Relaxed point defects in ZrTi2O6 (P1)

Each is one defect in a periodic cell, named by the atoms that it adds and removes. Nearby atoms may have rearranged, and its site needn't be the most stable one. Unless it was free, the lattice is the bulk crystal's, which may come from another functional.

One interstitial S atom (O96STi32Zr16, charge -1, atomic moments summing to 0.8 μB), loosely relaxed in HSE06:
145
Lattice="9.4365 -5.5436 0.0237 9.449 5.5445 0.0254 0.274 0.0124 14.9991" pbc="T T T"
Ti 11.763 -2.879 0.029
Zr 0.026 0 0.001
Zr 14.123 0.067 0.065
Ti 11.822 2.672 0.054
O 5.838 -1.759 0.782
O 10.911 -4.447 0.921
O 10.545 -1.722 0.871
O 15.248 -1.739 0.864
O 6.174 1.088 0.851
O 10.54 3.767 0.856
O 10.927 1.079 0.963
O 15.656 1.078 0.951
O 8.305 2.298 1.393
O 13.088 2.26 1.531
O 8.317 -3.22 1.592
O 13.019 -3.228 1.612
O 3.708 -0.482 1.673
O 8.432 -0.438 1.716
O 13.157 -0.467 1.828
O 17.865 -0.47 1.771
Ti 4.839 -2.143 2.395
Ti 9.498 -2.053 2.45
Ti 7.17 0.782 2.383
Ti 14.222 -2.109 2.473
Ti 2.526 0.683 2.486
Ti 16.64 0.697 2.531
Ti 9.49 3.303 2.506
Ti 11.866 0.703 2.591
O 5.959 -0.456 3.082
O 1.258 -0.467 3.183
O 6.098 -3.151 3.31
O 15.417 -0.465 3.301
O 10.627 -0.416 3.323
O 6.153 2.362 3.278
O 10.936 2.431 3.315
O 10.759 -3.146 3.382
O 8.546 1.469 3.703
O 8.169 -4.396 4.101
O 3.824 -1.771 4.06
O 8.451 -1.695 4.104
O 3.454 1.069 4.051
O 12.9 1.122 4.143
O 8.539 3.886 4.082
O 13.264 -1.801 4.182
Zr 4.969 -0.155 4.841
Ti 7.379 2.57 4.836
Ti 11.796 -2.809 4.947
Zr 0.2 -0.012 4.853
Ti 7.184 -2.843 4.975
Zr 14.317 -0.074 4.987
Zr 9.348 -0.003 4.991
Ti 11.945 2.713 4.982
O 7.067 0.625 5.32
O 10.948 -4.344 5.827
O 10.843 1.176 5.784
O 15.553 1.321 5.788
O 5.989 -1.697 5.876
O 10.649 -1.68 5.869
O 10.747 3.864 5.869
S 5.317 1.992 6.041
O 15.644 -1.13 6.28
O 8.315 -3.171 6.592
O 3.833 -0.502 6.585
O 8.348 2.449 6.573
O 13.039 2.395 6.624
O 12.958 -3.072 6.708
O 13.229 -0.461 6.704
O 18.136 -0.403 6.678
O 8.622 -0.49 6.84
Zr 16.556 0.607 7.418
Ti 9.509 -2.054 7.515
Ti 4.801 -2.006 7.483
Zr 2.513 0.678 7.54
Zr 11.851 0.744 7.517
Zr 7.152 0.835 7.501
Ti 9.559 3.602 7.503
Ti 14.359 -1.814 7.634
O 6.074 -3.145 8.316
O 10.831 -3.147 8.377
O 1.075 -0.41 8.416
O 5.785 -0.38 8.365
O 10.808 2.44 8.358
O 10.546 -0.441 8.474
O 6.148 2.484 8.524
O 15.199 -0.337 8.605
O 3.676 -1.667 9.068
O 8.432 3.88 9.096
O 8.192 -4.484 9.193
O 8.435 -1.754 9.15
O 13.144 -1.639 9.22
O 3.576 1.121 9.229
O 8.289 1.089 9.218
O 12.944 1.14 9.266
Ti 7.171 -2.841 9.896
Ti 11.89 2.788 9.948
Ti 11.893 -2.761 9.952
Ti 4.871 -0.018 10.02
Ti 9.539 -0.025 10.022
Ti 7.183 2.835 10.025
Ti 14.185 0.047 10.146
Ti 18.944 -0.001 10.051
O 5.898 -1.664 10.702
O 10.632 -1.672 10.791
O 10.621 3.897 10.755
O 10.722 -4.432 10.908
O 15.359 -1.619 10.873
O 6.05 1.117 10.883
O 10.717 1.135 10.92
O 15.393 1.182 11.012
O 8.1 -3.202 11.556
O 12.828 -3.179 11.589
O 3.771 -0.388 11.607
O 8.478 -0.411 11.636
O 8.153 2.35 11.594
O 12.799 2.393 11.586
O 13.161 -0.381 11.712
O 17.906 -0.393 11.652
Zr 4.904 -2.19 12.43
Ti 7.251 0.741 12.421
Ti 2.525 0.752 12.399
Zr 9.574 -2.166 12.479
Zr 14.268 -2.126 12.545
Ti 11.898 0.783 12.472
Ti 16.668 0.751 12.508
Zr 9.626 3.41 12.481
O 6.041 -0.471 13.218
O 1.335 -0.446 13.255
O 10.746 -0.444 13.281
O 15.464 -0.421 13.346
O 6.235 -3.283 13.509
O 10.94 -3.264 13.509
O 6.202 2.264 13.458
O 10.903 2.231 13.55
O 8.396 -4.369 13.984
O 3.657 1.185 13.953
O 8.344 1.169 13.952
O 13.083 1.184 13.986
O 3.833 -1.674 14.167
O 8.561 -1.645 14.226
O 8.54 3.92 14.177
O 13.251 -1.635 14.285
Zr 4.987 0.007 14.918
Ti 7.331 2.733 14.943
Ti 7.388 -2.866 15.012
Zr 9.719 0.103 14.982

One interstitial S atom (O96STi32Zr16, charge -2), loosely relaxed in HSE06:
145
Lattice="9.4365 -5.5436 0.0237 9.449 5.5445 0.0254 0.274 0.0124 14.9991" pbc="T T T"
Ti 7.116 -2.88 0.028
Ti 11.767 -2.886 0.034
Zr 0.028 0.004 0.005
Zr 14.119 0.055 0.062
Ti 11.821 2.668 0.056
O 5.832 -1.763 0.782
O 6.178 1.078 0.838
O 10.92 -4.455 0.918
O 10.552 -1.73 0.858
O 15.251 -1.744 0.858
O 15.651 1.068 0.938
O 10.536 3.758 0.853
O 10.925 1.077 0.964
O 8.312 2.274 1.355
O 13.084 2.271 1.533
O 8.322 -3.251 1.577
O 13.03 -3.223 1.614
O 3.701 -0.468 1.684
O 8.42 -0.448 1.701
O 13.16 -0.466 1.825
O 17.863 -0.487 1.765
Ti 4.828 -2.124 2.417
Ti 7.184 0.763 2.367
Ti 9.56 -2.111 2.476
Ti 14.241 -2.122 2.495
Ti 2.522 0.714 2.521
Ti 16.647 0.696 2.511
Ti 9.492 3.26 2.501
Ti 11.88 0.7 2.59
O 5.948 -0.459 3.074
O 1.272 -0.464 3.185
O 6.091 -3.15 3.306
O 15.416 -0.47 3.284
O 10.639 -0.438 3.3
O 6.182 2.351 3.259
O 10.965 2.439 3.309
O 10.765 -3.174 3.364
O 8.623 1.483 3.631
O 8.15 -4.409 4.096
O 3.838 -1.75 4.082
O 8.466 -1.731 4.082
O 3.479 1.083 4.079
O 12.909 1.129 4.141
O 8.55 3.874 4.067
O 13.281 -1.804 4.19
Zr 5.019 -0.097 4.85
Zr 0.186 -0.02 4.837
Ti 7.47 2.5 4.82
Ti 7.181 -2.838 4.966
Zr 14.331 -0.074 4.976
Zr 9.365 -0.038 4.982
Ti 11.957 2.726 4.98
Ti 11.87 -2.807 5.1
O 7.224 0.539 5.237
O 10.913 -4.357 5.813
O 10.85 1.179 5.779
O 15.542 1.34 5.787
O 5.995 -1.675 5.88
O 10.596 -1.666 5.867
O 10.757 3.876 5.871
S 5.519 2.053 6.026
O 15.619 -1.087 6.306
O 8.298 -3.177 6.594
O 3.86 -0.451 6.589
O 8.412 2.44 6.564
O 13.038 2.42 6.633
O 13.205 -0.448 6.685
O 18.121 -0.404 6.672
O 12.711 -2.988 6.774
O 8.64 -0.497 6.862
Zr 16.525 0.591 7.422
Ti 9.491 -2.064 7.515
Ti 4.807 -1.984 7.48
Zr 2.51 0.724 7.52
Zr 7.193 0.833 7.467
Zr 11.834 0.755 7.517
Ti 9.571 3.624 7.503
Ti 14.277 -1.866 7.579
O 6.062 -3.142 8.319
O 10.746 -3.162 8.448
O 1.074 -0.391 8.417
O 5.798 -0.365 8.366
O 10.814 2.454 8.368
O 10.549 -0.434 8.497
O 6.128 2.484 8.521
O 15.153 -0.352 8.599
O 3.683 -1.66 9.075
O 8.429 3.889 9.093
O 8.169 -4.49 9.201
O 8.415 -1.742 9.164
O 13.115 -1.653 9.224
O 3.567 1.127 9.232
O 8.285 1.105 9.226
O 12.931 1.144 9.274
Ti 7.163 -2.84 9.897
Ti 11.864 -2.763 9.964
Ti 4.869 -0.011 10.004
Ti 9.528 -0.02 10.025
Ti 18.942 0.007 10.045
Ti 7.171 2.83 9.997
Ti 11.897 2.794 9.953
Ti 14.181 0.035 10.129
O 5.892 -1.662 10.707
O 10.619 -1.663 10.815
O 10.619 3.902 10.759
O 10.712 -4.434 10.928
O 15.35 -1.62 10.868
O 6.038 1.119 10.884
O 10.706 1.14 10.933
O 15.387 1.175 11.009
O 8.096 -3.198 11.558
O 12.816 -3.18 11.6
O 3.767 -0.387 11.607
O 8.469 -0.41 11.643
O 8.14 2.359 11.589
O 12.799 2.397 11.594
O 13.15 -0.385 11.716
O 17.903 -0.391 11.654
Zr 4.908 -2.187 12.434
Ti 2.526 0.748 12.406
Ti 7.242 0.747 12.419
Zr 9.565 -2.171 12.496
Zr 14.264 -2.126 12.535
Ti 11.892 0.78 12.473
Ti 16.663 0.756 12.503
Zr 9.618 3.402 12.479
O 6.034 -0.465 13.219
O 1.331 -0.45 13.259
O 10.738 -0.443 13.287
O 15.461 -0.423 13.339
O 6.197 2.27 13.45
O 6.234 -3.279 13.506
O 10.936 -3.266 13.516
O 10.9 2.235 13.549
O 8.345 1.169 13.937
O 8.397 -4.37 13.979
O 3.656 1.174 13.956
O 13.076 1.174 13.991
O 3.829 -1.677 14.167
O 8.553 -1.642 14.229
O 8.536 3.924 14.172
O 13.253 -1.641 14.28
Zr 4.977 -0.001 14.936
Ti 7.326 2.731 14.935
Zr 9.708 0.107 14.993

One interstitial Fe atom (FeO96Ti32Zr16, charge +2), loosely relaxed in r2SCAN:
145
Lattice="9.4365 -5.5436 0.0237 9.449 5.5445 0.0254 0.274 0.0124 14.9991" pbc="T T T"
O 5.859 -1.724 0.828
O 15.334 -1.703 0.828
O 10.574 3.841 0.84
O 10.948 -4.439 0.939
O 10.917 1.134 0.938
O 10.647 -1.699 0.951
O 6.169 1.135 0.96
O 15.636 1.1 0.951
O 8.321 -3.289 1.52
O 8.349 2.279 1.544
O 13.051 2.349 1.572
O 13.01 -3.117 1.652
O 8.448 -0.471 1.74
O 3.762 -0.41 1.71
O 13.143 -0.417 1.718
O 17.897 -0.455 1.759
Ti 9.545 3.445 2.448
Ti 4.852 -2.083 2.468
Ti 9.338 -2.088 2.474
Ti 14.501 -2.081 2.46
Fe 11.923 -1.711 2.464
Ti 2.499 0.681 2.493
Ti 7.201 0.738 2.52
Ti 16.669 0.731 2.513
Ti 11.95 0.901 2.514
O 1.247 -0.463 3.226
O 5.985 -0.482 3.239
O 10.839 -3.078 3.316
O 15.431 -0.5 3.253
O 10.745 -0.448 3.27
O 6.093 -3.188 3.359
O 6.131 2.325 3.39
O 10.829 2.397 3.378
O 13.159 -1.727 4.003
O 8.219 -4.387 4.056
O 3.789 -1.734 4.085
O 8.472 -1.739 4.114
O 3.462 1.146 4.079
O 8.222 1.131 4.083
O 12.947 1.171 4.109
O 8.509 3.777 4.095
Zr 4.878 -0.023 4.926
Zr 9.58 5.473 4.943
Ti 7.174 -2.844 5.023
Zr 9.617 -0.032 4.962
Zr 14.317 -0.044 4.953
Ti 11.955 2.739 5.034
Ti 11.922 -2.86 5.06
Ti 7.262 2.698 5.056
O 10.91 -4.366 5.815
O 6.236 1.162 5.832
O 10.951 1.189 5.836
O 15.662 1.161 5.836
O 6.005 -1.687 5.906
O 10.725 -1.69 5.914
O 15.433 -1.703 5.898
O 10.741 3.869 5.931
O 8.349 -3.184 6.611
O 13.076 -3.186 6.61
O 3.833 -0.502 6.617
O 8.565 -0.504 6.634
O 13.264 -0.521 6.618
O 8.378 2.349 6.619
O 13.089 2.366 6.631
O 17.97 -0.527 6.657
Ti 4.811 -2.017 7.516
Ti 9.53 -2.026 7.523
Ti 14.272 -2.019 7.534
Zr 2.492 0.682 7.536
Ti 9.558 3.525 7.539
Zr 7.22 0.666 7.572
Zr 11.946 0.677 7.567
Zr 16.665 0.69 7.595
O 6.088 -3.145 8.358
O 10.808 -3.149 8.371
O 1.038 -0.417 8.392
O 5.757 -0.419 8.417
O 10.492 -0.421 8.426
O 15.199 -0.42 8.42
O 6.102 2.399 8.354
O 10.817 2.392 8.375
O 3.661 -1.652 9.091
O 13.108 -1.659 9.099
O 8.382 -1.647 9.096
O 8.398 3.893 9.102
O 3.544 1.136 9.242
O 8.273 -4.399 9.264
O 8.276 1.14 9.269
O 12.997 1.136 9.271
Ti 7.153 -2.766 9.946
Ti 7.174 2.773 9.947
Ti 11.88 -2.77 9.958
Ti 4.808 -0.028 10.041
Ti 11.888 2.766 9.956
Ti 9.551 -0.031 10.053
Ti 14.262 -0.031 10.069
Ti 18.993 -0.021 10.081
O 5.88 -1.643 10.747
O 10.612 -1.645 10.773
O 15.332 -1.645 10.769
O 10.623 3.908 10.758
O 10.719 -4.39 10.932
O 10.721 1.15 10.93
O 6 1.15 10.913
O 15.443 1.153 10.93
O 8.078 -3.151 11.583
O 12.813 -3.161 11.593
O 3.752 -0.398 11.633
O 8.481 -0.399 11.645
O 13.192 -0.399 11.649
O 8.097 2.388 11.584
O 12.808 2.381 11.589
O 17.92 -0.398 11.655
Ti 2.512 0.759 12.424
Ti 7.228 0.755 12.41
Ti 11.949 0.754 12.446
Ti 16.685 0.755 12.443
Zr 4.866 -2.182 12.472
Zr 9.591 -2.168 12.507
Zr 14.33 -2.179 12.505
Zr 9.613 3.384 12.489
O 1.335 -0.461 13.247
O 6.082 -0.5 13.237
O 10.78 -0.476 13.29
O 15.499 -0.475 13.261
O 6.174 -3.342 13.528
O 10.914 -3.316 13.549
O 6.206 2.207 13.526
O 10.912 2.229 13.538
O 8.38 -4.345 13.943
O 3.687 1.203 13.961
O 8.385 1.19 13.968
O 13.102 1.212 13.965
O 3.843 -1.623 14.193
O 8.584 -1.639 14.25
O 13.298 -1.633 14.229
O 8.572 3.917 14.213
Zr 5.066 0.045 14.934
Zr 14.47 0.085 14.943
Zr 9.743 -5.453 14.98
Ti 7.343 -2.862 14.975
Ti 12.12 -2.884 14.993
Zr 9.751 0.09 14.975
Ti 7.421 2.667 14.979
Ti 12.088 2.719 15.008

One interstitial Fe atom (FeO96Ti32Zr16, charge +4, atomic moments summing to 2 μB), loosely relaxed in r2SCAN:
145
Lattice="9.4365 -5.5436 0.0237 9.449 5.5445 0.0254 0.274 0.0124 14.9991" pbc="T T T"
O 5.863 -1.717 0.823
O 15.309 -1.71 0.84
O 10.563 3.852 0.837
O 10.94 -4.43 0.937
O 15.599 1.092 0.947
O 10.904 1.163 0.934
O 10.708 -1.726 1.005
O 6.156 1.147 0.992
O 8.29 -3.302 1.514
O 8.335 2.285 1.556
O 13.047 2.384 1.567
O 12.981 -3.048 1.672
O 8.469 -0.475 1.727
O 3.769 -0.38 1.702
O 17.875 -0.457 1.755
O 13.024 -0.414 1.755
Ti 9.259 -2.089 2.444
Ti 9.489 3.496 2.43
Ti 14.572 -2.127 2.485
Ti 4.9 -2.043 2.487
Fe 11.932 -1.693 2.464
Ti 2.5 0.678 2.489
Ti 7.226 0.745 2.532
Ti 16.64 0.74 2.513
Ti 11.917 1.161 2.538
O 6 -0.49 3.242
O 15.397 -0.516 3.242
O 1.231 -0.432 3.227
O 10.824 -0.404 3.23
O 6.101 -3.187 3.349
O 10.89 -2.98 3.272
O 6.157 2.293 3.42
O 10.815 2.44 3.396
O 8.224 -4.389 4.038
O 13.133 -1.752 3.967
O 3.8 -1.719 4.086
O 8.501 -1.745 4.101
O 8.253 1.119 4.089
O 3.462 1.153 4.076
O 12.965 1.208 4.116
O 8.503 3.784 4.101
Zr 4.888 -0.008 4.932
Ti 7.186 -2.845 5.044
Zr 9.664 -0.042 4.953
Zr 14.311 -0.032 4.955
Zr 9.566 5.471 4.953
Ti 7.291 2.691 5.106
Ti 12.007 2.771 5.117
Ti 11.973 -2.901 5.185
O 10.923 -4.366 5.822
O 6.26 1.158 5.843
O 10.971 1.201 5.835
O 15.664 1.164 5.825
O 6.022 -1.682 5.911
O 10.747 -1.688 5.917
O 15.433 -1.705 5.898
O 10.749 3.889 5.955
O 8.357 -3.194 6.598
O 13.104 -3.22 6.631
O 3.832 -0.516 6.603
O 8.591 -0.51 6.611
O 13.254 -0.545 6.595
O 8.391 2.336 6.638
O 13.106 2.357 6.648
O 17.96 -0.542 6.66
Ti 4.835 -2.004 7.537
Ti 9.541 -2.028 7.529
Ti 14.318 -1.997 7.565
Zr 2.498 0.638 7.571
Zr 7.25 0.64 7.571
Zr 11.95 0.655 7.572
Zr 16.672 0.691 7.587
Ti 9.57 3.523 7.557
O 6.091 -3.15 8.356
O 10.817 -3.161 8.363
O 1.024 -0.431 8.399
O 5.756 -0.417 8.41
O 10.491 -0.432 8.426
O 15.198 -0.425 8.41
O 6.113 2.389 8.354
O 10.821 2.379 8.378
O 13.111 -1.657 9.095
O 3.653 -1.637 9.077
O 8.373 -1.643 9.074
O 8.399 3.892 9.113
O 3.55 1.136 9.247
O 8.267 -4.4 9.259
O 8.278 1.138 9.277
O 12.999 1.138 9.268
Ti 7.157 -2.768 9.942
Ti 7.179 2.765 9.947
Ti 11.88 -2.768 9.951
Ti 4.818 -0.026 10.037
Ti 11.886 2.766 9.956
Ti 9.558 -0.028 10.053
Ti 14.254 -0.024 10.078
Ti 18.964 -0.033 10.082
O 5.885 -1.637 10.732
O 10.606 -1.65 10.766
O 15.335 -1.639 10.761
O 10.62 3.903 10.757
O 10.721 -4.409 10.914
O 10.72 1.147 10.93
O 5.989 1.16 10.922
O 15.432 1.158 10.933
O 8.074 -3.162 11.578
O 12.799 -3.171 11.6
O 3.749 -0.414 11.619
O 8.481 -0.404 11.644
O 13.191 -0.411 11.644
O 8.082 2.383 11.593
O 12.802 2.371 11.587
O 17.909 -0.406 11.658
Ti 2.493 0.726 12.37
Ti 7.219 0.748 12.403
Ti 11.954 0.748 12.44
Ti 16.668 0.744 12.448
Zr 4.869 -2.19 12.45
Zr 14.337 -2.189 12.483
Zr 9.563 -2.148 12.49
Zr 9.603 3.379 12.478
O 1.33 -0.474 13.242
O 6.091 -0.518 13.225
O 10.789 -0.489 13.295
O 15.479 -0.482 13.274
O 6.169 -3.342 13.512
O 10.88 -3.334 13.529
O 6.18 2.177 13.542
O 10.896 2.214 13.531
O 8.358 -4.36 13.947
O 3.668 1.176 13.966
O 8.369 1.184 13.98
O 13.091 1.203 13.971
O 13.283 -1.66 14.222
O 3.847 -1.623 14.176
O 8.559 3.907 14.212
O 8.595 -1.649 14.264
Ti 12.104 -2.958 14.879
Ti 7.321 -2.874 14.948
Zr 5.094 0.036 14.926
Zr 9.764 0.11 14.95
Zr 14.437 0.054 14.949
Zr 9.737 -5.46 14.971
Ti 7.409 2.658 14.97
Ti 12.071 2.739 14.967

One interstitial Fe atom (FeO96Ti32Zr16, atomic moments summing to 2.1 μB), loosely relaxed in r2SCAN:
145
Lattice="9.4365 -5.5436 0.0237 9.449 5.5445 0.0254 0.274 0.0124 14.9991" pbc="T T T"
O 5.853 -1.718 0.823
O 10.549 -1.663 0.833
O 15.358 -1.699 0.813
O 10.574 3.844 0.839
O 10.95 -4.441 0.948
O 6.203 1.121 0.936
O 10.923 1.133 0.923
O 15.644 1.105 0.95
O 8.325 -3.298 1.498
O 8.357 2.284 1.547
O 13.105 -3.228 1.606
O 13.064 2.35 1.559
O 8.412 -0.46 1.735
O 3.753 -0.442 1.718
O 13.243 -0.404 1.698
O 17.909 -0.449 1.764
Ti 14.47 -2.075 2.45
Fe 11.904 -1.721 2.401
Ti 4.84 -2.09 2.455
Ti 9.38 -2.087 2.47
Ti 2.5 0.678 2.5
Ti 7.201 0.739 2.521
Ti 16.673 0.739 2.513
Ti 11.947 0.86 2.515
Ti 9.553 3.448 2.461
O 1.259 -0.487 3.233
O 5.975 -0.475 3.236
O 15.462 -0.493 3.26
O 10.655 -0.449 3.288
O 6.091 -3.187 3.355
O 10.784 -3.185 3.374
O 6.137 2.333 3.393
O 10.815 2.399 3.389
O 8.203 -4.393 4.074
O 3.789 -1.746 4.093
O 8.45 -1.736 4.137
O 13.235 -1.728 4.066
O 3.469 1.132 4.085
O 8.212 1.138 4.092
O 12.941 1.157 4.123
O 8.513 3.786 4.103
Zr 14.325 -0.055 4.941
Zr 4.887 -0.036 4.929
Zr 9.601 5.501 4.94
Ti 11.902 -2.867 5.018
Ti 7.184 -2.843 5.002
Zr 9.59 -0.036 4.978
Ti 7.246 2.707 5.028
Ti 11.944 2.722 5.01
O 6.229 1.163 5.835
O 10.941 1.181 5.843
O 15.659 1.159 5.847
O 10.91 -4.394 5.862
O 6 -1.691 5.91
O 10.716 -1.686 5.93
O 15.455 -1.698 5.923
O 10.739 3.858 5.921
O 8.349 -3.187 6.619
O 13.093 -3.192 6.641
O 3.836 -0.506 6.623
O 13.283 -0.511 6.636
O 8.378 2.349 6.621
O 13.084 2.367 6.637
O 8.543 -0.514 6.664
O 17.988 -0.517 6.654
Ti 4.815 -2.025 7.504
Ti 9.537 -2.034 7.511
Ti 14.258 -2.032 7.521
Zr 2.505 0.688 7.547
Ti 9.557 3.523 7.516
Zr 7.208 0.68 7.575
Zr 11.944 0.677 7.564
Zr 16.662 0.682 7.583
O 6.089 -3.145 8.36
O 10.809 -3.149 8.381
O 1.047 -0.419 8.396
O 5.762 -0.422 8.425
O 10.493 -0.418 8.431
O 15.209 -0.416 8.438
O 6.101 2.399 8.364
O 10.818 2.395 8.373
O 3.661 -1.65 9.089
O 8.388 -1.654 9.11
O 13.107 -1.65 9.108
O 8.396 3.892 9.096
O 8.271 -4.403 9.26
O 3.554 1.14 9.257
O 8.277 1.141 9.269
O 12.996 1.138 9.271
Ti 7.157 -2.767 9.947
Ti 7.168 2.78 9.948
Ti 11.879 -2.764 9.958
Ti 11.889 2.772 9.955
Ti 4.812 -0.03 10.054
Ti 9.545 -0.033 10.055
Ti 14.263 -0.034 10.066
Ti 18.993 -0.024 10.071
O 15.323 -1.65 10.776
O 5.88 -1.649 10.762
O 10.61 -1.643 10.776
O 10.62 3.904 10.762
O 10.718 -4.394 10.917
O 6.002 1.148 10.914
O 15.45 1.146 10.923
O 10.723 1.151 10.923
O 12.807 -3.153 11.586
O 8.087 -3.15 11.579
O 3.747 -0.395 11.632
O 8.47 -0.394 11.635
O 8.098 2.394 11.578
O 12.817 2.389 11.581
O 13.189 -0.392 11.651
O 17.921 -0.396 11.651
Ti 2.497 0.771 12.429
Ti 7.233 0.759 12.427
Ti 11.944 0.762 12.447
Ti 16.684 0.76 12.44
Zr 4.857 -2.169 12.494
Zr 9.6 -2.17 12.517
Zr 14.313 -2.183 12.523
Zr 9.606 3.386 12.495
O 1.329 -0.461 13.247
O 15.513 -0.48 13.244
O 6.065 -0.478 13.252
O 10.763 -0.453 13.272
O 6.172 -3.341 13.525
O 10.896 -3.337 13.526
O 6.215 2.221 13.524
O 10.928 2.251 13.526
O 8.375 -4.342 13.936
O 3.698 1.207 13.921
O 8.4 1.204 13.945
O 13.109 1.234 13.952
O 3.834 -1.605 14.203
O 8.544 -1.624 14.216
O 13.308 -1.603 14.226
O 8.58 3.929 14.216
Zr 14.485 0.109 14.926
Zr 9.739 -5.436 14.982
Ti 7.353 -2.852 14.992
Ti 12.14 -2.88 15.016
Zr 5.038 0.08 14.954
Zr 9.741 0.079 14.998
Ti 7.422 2.678 14.992
Ti 12.089 2.72 15.024

One interstitial Fe atom (FeO96Ti32Zr16, charge +3, atomic moments summing to 1 μB), loosely relaxed in r2SCAN:
145
Lattice="9.4365 -5.5436 0.0237 9.449 5.5445 0.0254 0.274 0.0124 14.9991" pbc="T T T"
O 5.859 -1.72 0.826
O 15.329 -1.704 0.831
O 10.569 3.847 0.838
O 10.947 -4.438 0.931
O 10.909 1.148 0.933
O 10.694 -1.721 0.987
O 6.169 1.139 0.975
O 15.622 1.1 0.951
O 8.303 -3.289 1.527
O 13.011 -3.093 1.637
O 8.345 2.282 1.551
O 13.039 2.376 1.574
O 8.46 -0.477 1.736
O 3.766 -0.392 1.71
O 13.095 -0.399 1.734
O 17.887 -0.453 1.756
Ti 9.527 3.468 2.441
Ti 4.866 -2.066 2.477
Ti 9.293 -2.092 2.477
Ti 14.534 -2.111 2.463
Fe 11.93 -1.704 2.454
Ti 2.497 0.693 2.49
Ti 7.214 0.738 2.527
Ti 16.655 0.731 2.515
Ti 11.927 1.013 2.524
O 5.993 -0.486 3.24
O 15.413 -0.514 3.245
O 1.239 -0.443 3.225
O 10.766 -0.415 3.245
O 10.864 -3.023 3.286
O 6.091 -3.192 3.358
O 6.14 2.308 3.4
O 10.83 2.421 3.38
O 8.22 -4.389 4.05
O 13.131 -1.741 3.968
O 3.792 -1.726 4.087
O 8.477 -1.74 4.114
O 3.461 1.149 4.079
O 8.235 1.127 4.088
O 12.952 1.189 4.113
O 8.507 3.78 4.098
Zr 4.881 -0.016 4.926
Zr 14.313 -0.041 4.947
Zr 9.57 5.467 4.947
Ti 7.167 -2.848 5.034
Zr 9.637 -0.035 4.962
Ti 11.948 -2.886 5.142
Ti 7.279 2.691 5.079
Ti 11.977 2.753 5.071
O 10.914 -4.363 5.816
O 6.245 1.16 5.836
O 10.958 1.195 5.836
O 15.657 1.158 5.831
O 6.009 -1.686 5.909
O 10.732 -1.687 5.917
O 15.429 -1.708 5.896
O 10.743 3.879 5.942
O 8.347 -3.19 6.606
O 13.085 -3.2 6.618
O 3.833 -0.506 6.61
O 8.573 -0.509 6.627
O 13.256 -0.535 6.599
O 8.382 2.342 6.626
O 13.093 2.364 6.637
O 17.963 -0.535 6.658
Ti 4.817 -2.011 7.528
Ti 9.528 -2.028 7.53
Ti 9.565 3.522 7.547
Ti 14.304 -2 7.552
Zr 2.495 0.656 7.559
Zr 7.229 0.653 7.573
Zr 11.947 0.664 7.569
Zr 16.67 0.691 7.592
O 10.811 -3.157 8.366
O 6.086 -3.149 8.357
O 1.03 -0.426 8.394
O 5.755 -0.42 8.416
O 10.489 -0.427 8.428
O 15.196 -0.425 8.41
O 6.106 2.394 8.353
O 10.817 2.383 8.376
O 13.107 -1.655 9.094
O 3.654 -1.644 9.083
O 8.376 -1.648 9.088
O 8.397 3.891 9.107
O 3.546 1.135 9.244
O 8.27 -4.401 9.262
O 8.274 1.137 9.274
O 12.999 1.136 9.267
Ti 7.15 -2.768 9.946
Ti 7.181 2.767 9.948
Ti 11.88 -2.767 9.952
Ti 4.813 -0.027 10.043
Ti 11.886 2.765 9.957
Ti 9.555 -0.029 10.057
Ti 14.255 -0.027 10.077
Ti 18.98 -0.026 10.082
O 5.88 -1.64 10.743
O 10.609 -1.646 10.77
O 15.333 -1.642 10.76
O 10.623 3.906 10.757
O 10.718 -4.397 10.924
O 5.994 1.155 10.922
O 10.721 1.15 10.932
O 15.441 1.155 10.929
O 8.075 -3.155 11.582
O 12.808 -3.164 11.59
O 3.751 -0.406 11.627
O 8.482 -0.401 11.647
O 13.194 -0.403 11.647
O 8.092 2.387 11.589
O 12.81 2.375 11.585
O 17.917 -0.401 11.655
Ti 2.503 0.746 12.397
Ti 7.224 0.751 12.41
Ti 11.952 0.754 12.449
Ti 16.68 0.751 12.447
Zr 4.865 -2.184 12.467
Zr 9.581 -2.162 12.497
Zr 14.34 -2.19 12.488
Zr 9.613 3.382 12.484
O 1.335 -0.464 13.242
O 6.088 -0.509 13.237
O 10.787 -0.482 13.295
O 15.494 -0.481 13.264
O 6.17 -3.344 13.525
O 10.906 -3.322 13.537
O 6.198 2.192 13.537
O 10.912 2.225 13.531
O 8.375 -4.348 13.945
O 3.683 1.194 13.957
O 8.385 1.188 13.974
O 13.1 1.21 13.97
O 3.845 -1.618 14.187
O 13.295 -1.644 14.222
O 8.569 3.911 14.212
O 8.593 -1.645 14.258
Ti 12.125 -2.921 14.932
Zr 5.078 0.045 14.934
Zr 14.461 0.073 14.945
Zr 9.743 -5.457 14.975
Ti 7.331 -2.866 14.967
Zr 9.754 0.093 14.964
Ti 7.423 2.664 14.978
Ti 12.085 2.733 14.993
